Relaxed structures from a DFT study of a Si dangling bond (backed by two Si and one O) near the interface of SiO2 on Si0.75Ge0.25(001) strained to Si

They can include metastable forms and reference structures, such as a clean host or a free molecule. Learned potentials proposed many of the starting structures, and made any amorphous part.

A reaction's end (Ge20H6O69Si113), relaxed in r2SCAN:
208
Lattice="10.8886 0 0 0 10.8886 0 0.5327 0.1803 30.2467" pbc="T T T"
Si 1.199 1.619 0.165
O 2.843 8.194 0.169
O 8.366 2.703 0.275
Si 4.392 4.123 0.634
Si 1.677 7.1 0.598
Si 9.146 9.091 0.745
Si 3.986 9.285 0.662
H 2.555 0.93 0.759
Si 7.278 1.562 0.766
Si 7.478 7.349 0.771
Si 9.485 3.767 0.878
Si 2.827 5.422 1.861
Si 5.694 2.77 2.035
Si 8.345 5.508 1.993
Si 0.103 8.198 1.956
Si 5.621 8.174 1.968
Si 0.15 2.557 2.127
Si 8.312 10.843 2.097
Si 2.919 10.872 2.06
Si 1.516 4.061 3.31
Si 4.216 6.775 3.274
Si 1.444 9.562 3.345
Si 4.264 1.414 3.356
Si 7.002 4.146 3.401
Si 9.72 6.807 3.387
Si 6.878 9.549 3.418
Si 9.657 1.288 3.484
Si 2.882 8.188 4.648
Si 2.893 2.767 4.715
Si 8.318 8.187 4.721
Si 8.34 2.752 4.759
Ge 0.164 5.405 4.758
Ge 5.544 5.444 4.755
Ge 5.546 10.908 4.811
Ge 0.121 10.834 4.851
Ge 1.553 6.837 6.128
Ge 6.96 6.838 6.15
Si 4.168 9.504 6.143
Ge 1.537 1.397 6.151
Ge 6.968 1.417 6.181
Si 4.205 4.077 6.167
Si 9.678 4.058 6.172
Si 9.623 9.478 6.201
Si 2.884 5.45 7.545
Si 8.319 5.425 7.521
Si 0.132 8.153 7.534
Si 5.556 8.192 7.53
Si 2.858 10.875 7.535
Si 0.14 2.726 7.556
Si 5.569 2.756 7.552
Si 8.311 10.887 7.558
Si 4.2 1.382 8.873
Si 9.656 1.372 8.923
Si 1.524 4.071 8.895
Si 6.964 4.084 8.904
Si 4.218 6.831 8.915
Si 9.664 6.79 8.882
Si 1.491 9.515 8.891
Si 6.926 9.536 8.898
Si 8.305 8.161 10.22
Si 2.893 2.74 10.271
Si 8.312 2.746 10.297
Ge 5.586 5.439 10.295
Ge 11.013 5.403 10.275
Si 2.862 8.2 10.279
Ge 5.534 10.91 10.274
Ge 11.01 10.86 10.302
Si 9.603 9.473 11.647
Ge 1.545 1.374 11.685
Ge 6.9 1.417 11.706
Si 4.227 4.069 11.696
Si 9.665 4.065 11.71
Ge 1.522 6.793 11.677
Ge 6.986 6.833 11.702
Si 4.173 9.568 11.688
Si 10.942 8.104 13.009
Si 5.563 8.237 13.002
Si 8.23 10.823 12.99
Si 11.046 2.719 13.054
Si 2.918 5.432 13.071
Si 8.342 5.432 13.102
Si 2.866 10.906 13.14
Si 5.543 2.783 13.165
Si 9.61 1.289 14.254
Si 1.422 9.433 14.317
Si 1.56 4.059 14.413
Si 4.272 6.888 14.376
Si 6.884 9.529 14.434
Si 6.981 4.137 14.508
Si 9.652 6.803 14.504
Si 4.189 1.422 14.566
Si 10.899 10.753 15.59
Si 8.376 2.652 15.706
Si 2.804 8.159 15.702
Ge 11.094 5.413 15.822
Ge 5.773 5.742 15.847
Si 8.275 8.221 15.81
Ge 5.582 10.919 15.91
Si 3.029 2.976 15.951
O 1.076 0.894 16.296
Si 10.078 3.62 16.986
Si 4.209 4.607 17.086
Si 1.814 6.578 17.129
Si 3.954 9.614 17.093
Si 9.42 9.76 17.101
Si 7.3 1.165 17.159
Si 0.811 2.007 17.444
O 2.319 2.625 17.451
Ge 6.94 7.183 17.505
O 3.03 5.611 17.656
O 8.371 10.908 17.657
H 3.025 10.539 17.8
H 9.649 3.989 18.347
O 5.019 3.983 18.353
O 1.104 7.219 18.447
O 9.995 8.973 18.424
O 6.803 2.014 18.462
Si 5.336 8.568 18.608
O 11.2 1.206 18.759
Si 6.32 3.415 19.115
O 7.549 4.481 19.154
O 9.589 6.426 19.203
Si 10.632 7.68 19.178
Si 8.007 6.035 19.39
O 5.927 9.867 19.445
O 4.758 7.54 19.76
Si 10.912 1.25 20.346
O 5.841 3.131 20.616
O 9.32 1.194 20.705
O 11.039 8.151 20.671
O 0.658 2.626 20.875
Si 5.623 10.431 20.939
O 4.632 0.814 20.994
O 7.737 6.334 20.978
O 0.692 10.796 20.977
O 3.244 2.996 21.223
Si 4.554 7.691 21.366
Si 4.699 2.365 21.458
O 1.577 4.993 21.605
Si 10.922 9.458 21.617
O 7.023 10.915 21.558
O 3.027 7.293 21.712
Si 8.578 0.273 21.828
Si 1.766 3.374 21.773
O 4.914 9.225 21.767
O 9.339 9.733 21.86
O 5.512 6.704 22.204
Si 7.003 6.128 22.416
Si 2.314 6.096 22.533
O 6.959 4.571 22.88
O 5.182 2.54 22.995
O 0.768 9.188 23.021
O 8.71 0.993 23.26
O 1.501 2.855 23.276
O 3.458 5.272 23.331
O 1.315 6.706 23.639
O 7.701 6.98 23.606
Si 6.171 3.514 23.835
H 1.936 3.278 24.025
Si 0.653 8.074 24.183
O 10.009 7.766 24.503
Si 8.068 1.226 24.716
O 7.173 2.573 24.682
O 5.298 4.368 24.901
Si 3.888 5.142 24.874
Si 8.573 7.233 24.946
O 7.179 10.812 25.145
O 2.692 4.253 25.524
O 1.374 8.608 25.508
O 4.028 6.595 25.554
O 9.309 1.468 25.719
O 8.716 5.826 25.753
O 7.943 8.378 25.914
O 5.426 8.843 25.951
H 2.812 10.609 26.093
Si 6.87 9.571 26.153
O 0.744 2.697 26.394
Si 4.534 7.673 26.654
Si 2.136 9.44 26.664
Si 2.02 3.583 26.835
Si 10.135 2.246 26.858
O 9.346 3.622 27.222
Si 8.97 5.205 27.229
O 3.244 8.415 27.3
O 3.139 2.635 27.504
O 5.308 4.156 27.665
O 6.91 10.202 27.652
O 1.629 4.783 27.834
O 5.395 6.841 27.758
O 1.064 9.949 27.769
O 10.193 6.044 27.916
O 5.355 1.461 28.02
O 10.298 1.17 28.066
O 7.608 5.388 28.073
Si 4.549 2.841 28.256
Si 6.023 5.459 28.336
Si 6.162 0.251 28.741
Si 0.584 5.553 28.792
Si 10.981 10.759 28.775
O 9.896 9.728 29.405
O 1.4 6.756 29.504
H 7.707 7.311 29.585
O 5.131 10.213 29.584
O 7.256 0.953 29.694
O 4.338 3.169 29.834
O 10.901 4.509 29.873
O 5.761 5.379 29.941
O 0.901 0.397 30.076

A reaction's end (Ge20H6O69Si113), relaxed in r2SCAN:
208
Lattice="10.8886 0 0 0 10.8886 0 0.5327 0.1803 30.2467" pbc="T T T"
Si 1.693 1.071 0.116
O 2.832 8.201 0.175
O 8.358 2.712 0.274
Si 4.37 4.154 0.646
Si 1.664 7.115 0.607
Si 9.126 9.091 0.738
Si 3.947 9.317 0.694
Si 7.262 1.573 0.758
H 0.902 2.342 0.789
Si 7.443 7.371 0.768
Si 9.446 3.81 0.854
Si 2.83 5.46 1.883
Si 2.785 0.028 1.994
Si 5.663 2.765 2.023
Si 8.31 5.531 1.983
Si 0.087 8.205 1.962
Si 5.6 8.202 1.975
Si 8.302 10.848 2.082
Si 0.099 2.699 2.199
Si 4.213 1.388 3.307
Si 4.231 6.786 3.296
Si 1.549 4.112 3.359
Si 6.996 4.13 3.383
Si 9.707 6.806 3.38
Si 1.474 9.527 3.358
Si 6.877 9.557 3.423
Si 9.69 1.25 3.462
Si 8.363 2.746 4.729
Si 2.907 2.755 4.718
Si 2.883 8.17 4.675
Si 8.316 8.189 4.721
Ge 5.52 0.031 4.785
Ge 0.152 5.429 4.78
Ge 5.557 5.432 4.756
Ge 0.149 10.806 4.848
Si 4.172 9.508 6.145
Ge 1.538 1.395 6.15
Ge 6.971 1.41 6.152
Si 4.214 4.07 6.169
Si 9.676 4.053 6.17
Ge 1.559 6.836 6.154
Ge 6.963 6.836 6.151
Si 9.627 9.477 6.2
Si 5.586 2.752 7.544
Si 8.321 5.424 7.522
Si 0.134 8.157 7.544
Si 5.557 8.192 7.529
Si 2.862 10.877 7.537
Si 8.308 10.885 7.548
Si 0.14 2.723 7.554
Si 2.888 5.436 7.553
Si 4.212 1.381 8.869
Si 9.654 1.369 8.919
Si 1.527 4.062 8.899
Si 6.969 4.083 8.905
Si 4.221 6.829 8.915
Si 9.669 6.787 8.884
Si 1.496 9.518 8.897
Si 6.93 9.533 8.896
Si 8.309 8.159 10.221
Si 2.902 2.734 10.271
Si 8.316 2.744 10.298
Ge 5.589 5.437 10.296
Ge 11.019 5.4 10.276
Si 2.865 8.198 10.281
Ge 5.539 10.906 10.274
Ge 11.01 10.862 10.302
Si 9.608 9.471 11.647
Ge 1.551 1.371 11.686
Ge 6.903 1.414 11.706
Si 4.232 4.067 11.697
Si 9.67 4.062 11.711
Ge 1.527 6.79 11.678
Ge 6.991 6.831 11.702
Si 4.179 9.565 11.689
Si 10.948 8.102 13.01
Si 5.568 8.234 13.004
Si 8.234 10.82 12.989
Si 11.054 2.717 13.054
Si 2.924 5.43 13.075
Si 8.347 5.43 13.102
Si 2.871 10.902 13.142
Si 5.547 2.781 13.166
Si 9.616 1.286 14.251
Si 1.43 9.428 14.32
Si 1.567 4.056 14.417
Si 4.278 6.885 14.38
Si 6.89 9.526 14.434
Si 6.986 4.134 14.508
Si 9.658 6.8 14.504
Si 4.194 1.42 14.568
Si 10.905 10.75 15.587
Si 8.384 2.65 15.703
Si 2.814 8.157 15.709
Ge 11.101 5.413 15.823
Si 8.281 8.217 15.809
Ge 5.778 5.738 15.851
Ge 5.589 10.917 15.911
Si 3.033 2.97 15.957
O 1.081 0.893 16.292
Si 10.083 3.62 16.984
Si 4.215 4.601 17.092
Si 1.822 6.575 17.133
Si 3.965 9.613 17.1
Si 9.427 9.757 17.098
Si 7.308 1.163 17.157
Si 0.811 2.004 17.442
O 2.321 2.619 17.456
Ge 6.947 7.181 17.508
O 3.036 5.606 17.66
O 8.378 10.905 17.655
H 3.034 10.54 17.803
H 9.653 3.987 18.345
O 5.027 3.981 18.36
O 10.001 8.968 18.419
O 6.814 2.014 18.459
O 1.11 7.214 18.45
Si 5.352 8.572 18.616
O 11.183 1.196 18.749
Si 6.332 3.413 19.117
O 7.559 4.48 19.156
O 9.594 6.424 19.209
Si 10.636 7.678 19.177
Si 8.012 6.034 19.396
O 5.95 9.868 19.454
O 4.776 7.544 19.769
Si 10.913 1.256 20.339
O 5.86 3.126 20.62
O 9.328 1.216 20.726
O 11.039 8.155 20.669
O 0.677 2.633 20.839
Si 5.639 10.437 20.945
O 4.638 0.813 20.99
O 7.74 6.33 20.985
O 0.692 10.802 20.971
O 3.261 2.999 21.211
Si 4.568 7.699 21.374
Si 4.711 2.363 21.455
O 1.602 5 21.56
Si 10.918 9.465 21.61
O 7.029 10.94 21.572
Si 1.779 3.382 21.743
O 3.036 7.311 21.713
Si 8.586 0.289 21.844
O 4.934 9.23 21.776
O 9.336 9.742 21.852
O 5.52 6.71 22.217
Si 7.01 6.129 22.426
Si 2.312 6.102 22.508
O 6.96 4.572 22.892
O 5.186 2.538 22.995
O 0.757 9.192 23.016
O 1.493 2.874 23.247
O 8.726 0.989 23.287
O 3.451 5.285 23.321
O 1.274 6.691 23.588
O 7.715 6.978 23.614
Si 6.169 3.513 23.842
H 1.926 3.293 23.998
Si 0.65 8.063 24.163
O 10.012 7.782 24.535
Si 8.062 1.221 24.735
O 7.172 2.573 24.69
O 5.284 4.364 24.899
Si 3.875 5.144 24.864
Si 8.573 7.238 24.963
O 7.162 10.807 25.14
O 2.67 4.254 25.497
O 1.429 8.569 25.463
O 4.013 6.589 25.56
O 9.28 1.449 25.773
O 8.719 5.83 25.77
O 7.928 8.38 25.925
O 5.411 8.836 25.945
H 2.795 10.607 26.104
Si 6.85 9.573 26.155
O 0.723 2.702 26.379
Si 2.126 9.419 26.643
Si 4.521 7.669 26.656
Si 1.997 3.595 26.812
Si 10.13 2.242 26.887
O 9.344 3.622 27.248
Si 8.961 5.205 27.246
O 3.235 8.414 27.308
O 3.111 2.657 27.494
O 6.87 10.22 27.647
O 5.29 4.158 27.681
O 0.992 9.897 27.698
O 1.605 4.8 27.805
O 5.387 6.843 27.758
O 10.171 6.051 27.95
O 10.343 1.183 28.108
O 5.314 1.48 28.073
O 7.593 5.381 28.08
Si 4.503 2.861 28.279
Si 6.009 5.462 28.344
Si 6.138 0.258 28.756
Si 0.58 5.554 28.794
Si 10.975 10.715 28.758
O 9.851 9.729 29.393
O 1.401 6.748 29.512
H 7.684 7.321 29.582
O 5.131 10.211 29.611
O 7.258 0.956 29.685
O 4.251 3.244 29.841
O 10.926 4.484 29.869
O 5.755 5.394 29.952
O 0.976 0.206 30.06

A reaction's end (Ge20H6O69Si113), relaxed in HSE06:
208
Lattice="10.8886 0 0 0 10.8886 0 0.5327 0.1803 30.2467" pbc="T T T"
Si 1.708 1.073 0.106
O 2.84 8.195 0.2
O 8.353 2.718 0.305
Si 1.673 7.11 0.624
Si 4.383 4.159 0.654
Si 3.949 9.317 0.713
Si 7.261 1.575 0.777
Si 7.452 7.378 0.794
Si 9.139 9.097 0.753
H 0.874 2.313 0.855
Si 9.438 3.817 0.88
Si 2.844 5.462 1.895
Si 2.777 0.025 2.002
Si 5.662 2.765 2.037
Si 8.308 5.537 2.007
Si 0.093 8.202 1.974
Si 5.604 8.205 1.989
Si 8.304 10.848 2.093
Si 0.092 2.706 2.219
Si 4.209 1.384 3.312
Si 4.237 6.787 3.307
Si 1.559 4.112 3.366
Si 6.995 4.128 3.395
Si 9.711 6.807 3.392
Si 1.478 9.521 3.367
Si 6.883 9.557 3.432
Si 9.689 1.246 3.474
Si 8.366 2.746 4.735
Si 2.911 2.752 4.723
Si 2.888 8.169 4.682
Si 8.319 8.189 4.727
Ge 5.521 0.031 4.789
Ge 0.158 5.427 4.785
Ge 5.558 5.431 4.766
Ge 0.152 10.802 4.855
Si 4.173 9.507 6.149
Ge 1.539 1.395 6.155
Ge 6.972 1.409 6.154
Si 4.213 4.069 6.175
Si 9.678 4.053 6.173
Ge 1.562 6.835 6.159
Ge 6.965 6.837 6.156
Si 9.626 9.476 6.206
Si 5.587 2.752 7.544
Si 8.324 5.422 7.522
Si 0.134 8.156 7.544
Si 5.557 8.193 7.531
Si 2.865 10.874 7.538
Si 8.309 10.884 7.549
Si 0.139 2.723 7.556
Si 2.889 5.435 7.556
Si 4.213 1.381 8.865
Si 9.652 1.369 8.916
Si 1.527 4.061 8.896
Si 6.971 4.081 8.901
Si 4.22 6.83 8.913
Si 9.669 6.787 8.88
Si 1.497 9.516 8.892
Si 6.931 9.532 8.893
Si 8.31 8.158 10.213
Si 2.902 2.734 10.263
Si 8.315 2.743 10.292
Ge 5.589 5.436 10.288
Ge 11.019 5.401 10.271
Si 2.863 8.198 10.276
Ge 5.54 10.906 10.269
Ge 11.009 10.86 10.294
Si 9.607 9.469 11.637
Ge 1.551 1.369 11.675
Ge 6.903 1.414 11.704
Si 4.23 4.066 11.687
Si 9.667 4.062 11.701
Ge 1.526 6.79 11.676
Ge 6.989 6.831 11.693
Si 4.175 9.566 11.68
Si 11.051 2.717 13.037
Si 10.945 8.106 13.003
Si 5.562 8.233 12.989
Si 8.236 10.814 12.979
Si 2.926 5.427 13.063
Si 8.344 5.428 13.089
Si 2.869 10.9 13.132
Si 5.541 2.781 13.157
Si 9.62 1.285 14.233
Si 1.429 9.431 14.312
Si 1.563 4.053 14.395
Si 4.275 6.885 14.365
Si 6.883 9.523 14.418
Si 6.981 4.135 14.49
Si 9.649 6.803 14.486
Si 4.187 1.419 14.555
Si 10.899 10.75 15.574
Si 8.38 2.646 15.672
Si 2.813 8.155 15.695
Ge 11.098 5.413 15.79
Ge 5.776 5.74 15.835
Si 8.263 8.209 15.792
Si 3.018 2.968 15.939
Ge 5.585 10.914 15.892
O 1.062 0.877 16.311
Si 10.074 3.624 16.947
Si 7.306 1.165 17.13
Si 4.206 4.598 17.069
Si 1.816 6.569 17.109
Si 3.966 9.608 17.088
Si 9.411 9.751 17.067
Si 0.797 2.012 17.434
O 2.305 2.624 17.432
Ge 6.94 7.175 17.504
O 3.029 5.603 17.633
O 8.372 10.905 17.622
H 3.034 10.536 17.783
O 5.027 3.981 18.33
H 9.627 4.006 18.297
O 6.814 2.025 18.424
O 1.093 7.205 18.42
O 9.99 8.954 18.378
Si 5.345 8.571 18.614
O 11.168 1.246 18.76
Si 6.323 3.411 19.095
O 7.548 4.479 19.153
O 9.586 6.427 19.204
Si 10.628 7.678 19.15
Si 8.009 6.028 19.396
O 5.938 9.866 19.452
O 4.773 7.548 19.769
Si 10.902 1.276 20.348
O 5.836 3.114 20.59
O 11.04 8.176 20.63
O 9.321 1.23 20.741
O 0.663 2.642 20.872
Si 5.635 10.433 20.942
O 4.633 0.804 20.989
O 7.746 6.317 20.986
O 0.683 10.814 20.955
O 3.248 2.983 21.223
Si 4.703 2.355 21.444
Si 4.575 7.699 21.374
O 1.609 4.998 21.579
Si 10.913 9.473 21.582
O 7.026 10.935 21.561
O 3.048 7.303 21.715
Si 8.58 0.284 21.841
Si 1.777 3.382 21.764
O 4.935 9.229 21.776
O 9.332 9.742 21.823
O 5.537 6.721 22.214
Si 7.02 6.127 22.427
Si 2.317 6.106 22.517
O 6.95 4.574 22.894
O 5.193 2.533 22.976
O 0.746 9.195 22.987
O 8.719 0.957 23.294
O 1.497 2.88 23.268
O 3.449 5.297 23.34
O 1.272 6.707 23.58
O 7.734 6.964 23.617
Si 6.164 3.504 23.833
H 1.918 3.31 24.017
Si 0.65 8.082 24.146
O 10.018 7.8 24.536
Si 8.062 1.218 24.738
O 7.172 2.565 24.671
O 5.271 4.334 24.897
Si 3.879 5.139 24.876
Si 8.585 7.245 24.965
O 7.162 10.816 25.169
O 1.439 8.603 25.431
O 2.665 4.27 25.518
O 4.046 6.579 25.567
O 9.284 1.466 25.764
O 8.747 5.847 25.782
O 7.928 8.387 25.918
O 5.417 8.835 25.974
H 2.808 10.614 26.129
Si 6.853 9.575 26.173
O 0.732 2.7 26.393
Si 2.126 9.419 26.637
Si 4.526 7.662 26.668
Si 2.001 3.596 26.827
Si 10.136 2.243 26.885
O 9.354 3.625 27.247
Si 8.974 5.208 27.252
O 3.224 8.398 27.294
O 3.125 2.666 27.501
O 5.31 4.15 27.695
O 0.981 9.881 27.686
O 6.87 10.22 27.666
O 1.601 4.783 27.834
O 5.38 6.834 27.776
O 10.179 6.042 27.971
O 10.343 1.17 28.094
O 5.313 1.477 28.097
O 7.6 5.39 28.073
Si 4.512 2.863 28.293
Si 6.019 5.458 28.352
Si 6.139 0.258 28.776
Si 0.583 5.545 28.819
Si 10.981 10.708 28.751
O 9.866 9.731 29.411
O 1.412 6.732 29.537
H 7.7 7.311 29.61
O 5.137 10.211 29.633
O 7.253 0.959 29.706
O 4.259 3.256 29.85
O 10.921 4.491 29.901
O 1 0.206 30.035
O 5.776 5.388 29.96
